Relaxed crystal structures

WMnB (Pnma), relaxed in PBE:
{"group": "Pnma", "cell": {"a": 5.855, "b": 3.159, "c": 6.932}, "sites": [["W", "4c", 0.0291, 0.25, 0.173], ["Mn", "4c", 0.1415, 0.25, 0.5576], ["B", "4c", 0.2663, 0.25, 0.8637]]}

ReMnB (Pnma), relaxed in r2SCAN:
{"group": "Pnma", "cell": {"a": 5.786, "b": 3.014, "c": 7.186}, "sites": [["Re", "4c", 0.0141, 0.25, 0.1754], ["Mn", "4c", 0.1527, 0.25, 0.5523], ["B", "4c", 0.28, 0.25, 0.8509]]}

Mn2B (Pnma), relaxed in r2SCAN:
{"group": "Pnma", "cell": {"a": 5.858, "b": 2.897, "c": 6.726}, "sites": [["Mn", "4c", 0.0119, 0.25, 0.1689], ["Mn", "4c", 0.1483, 0.25, 0.5539], ["B", "4c", 0.2779, 0.25, 0.8501]]}
